Relaxed surfaces of Ta3N2Zn2 (P63/mmc)

Miller indices refer to the conventional cell with roughly a = 3.0 Å, c = 24.1 Å. A slab's termination, or an adsorbate's site, needn't be the most stable one. Unless it was free, the lattice is the bulk crystal's, which may come from another functional.

A (0001) slab (4 N, 6 Ta and 4 Zn atoms), relaxed in r2SCAN:
14
Lattice="2.9114 0 0 -1.4557 2.5213 0 0 0 37.7531" pbc="T T F"
Zn 0 1.681 7.495
Ta 0 0 9.739
N 1.456 0.84 11.21
Ta 0 0 12.631
N 1.456 0.84 14.069
Ta 0 0 15.529
Zn 0 1.681 17.818
Zn 1.456 0.84 19.935
Ta 0 0 22.224
N 0 1.681 23.684
Ta 0 0 25.122
N 0 1.681 26.543
Ta 0 0 28.014
Zn 1.456 0.84 30.258
